Relaxed crystal structures

Zn5OSe4 (I-4m2), relaxed in r2SCAN:
{"group": "I-4m2", "cell": {"a": 3.884, "c": 26.505}, "sites": [["Zn", "2a", 0, 0, 0], ["Zn", "4e", 0, 0, 0.2206], ["Zn", "4e", 0, 0, 0.3894], ["O", "2c", 0, 0.5, 0.25], ["Se", "4f", 0, 0.5, 0.0553], ["Se", "4f", 0, 0.5, 0.6654]]}

Zn5OS4 (I-4m2), relaxed in r2SCAN:
{"group": "I-4m2", "cell": {"a": 3.723, "c": 25.557}, "sites": [["Zn", "2a", 0, 0, 0], ["Zn", "4e", 0, 0, 0.2156], ["Zn", "4e", 0, 0, 0.3917], ["O", "2c", 0, 0.5, 0.25], ["S", "4f", 0, 0.5, 0.0541], ["S", "4f", 0, 0.5, 0.6621]]}

Cd5OSe4 (I-4m2), relaxed in r2SCAN:
{"group": "I-4m2", "cell": {"a": 4.248, "c": 28.35}, "sites": [["Cd", "2a", 0, 0, 0], ["Cd", "4e", 0, 0, 0.2221], ["Cd", "4e", 0, 0, 0.3887], ["O", "2c", 0, 0.5, 0.25], ["Se", "4f", 0, 0.5, 0.0557], ["Se", "4f", 0, 0.5, 0.6666]]}

Hg5OS4 (I-4m2), relaxed in r2SCAN:
{"group": "I-4m2", "cell": {"a": 4.131, "c": 28.212}, "sites": [["Hg", "2a", 0, 0, 0], ["Hg", "4e", 0, 0, 0.2137], ["Hg", "4e", 0, 0, 0.3925], ["O", "2c", 0, 0.5, 0.25], ["S", "4f", 0, 0.5, 0.0536], ["S", "4f", 0, 0.5, 0.6607]]}

Mg5OS4 (I-4m2), relaxed in r2SCAN:
{"group": "I-4m2", "cell": {"a": 3.969, "c": 24.903}, "sites": [["Mg", "2a", 0, 0, 0], ["Mg", "4e", 0, 0, 0.2298], ["Mg", "4e", 0, 0, 0.3849], ["O", "2c", 0, 0.5, 0.25], ["S", "4f", 0, 0.5, 0.0575], ["S", "4f", 0, 0.5, 0.6723]]}
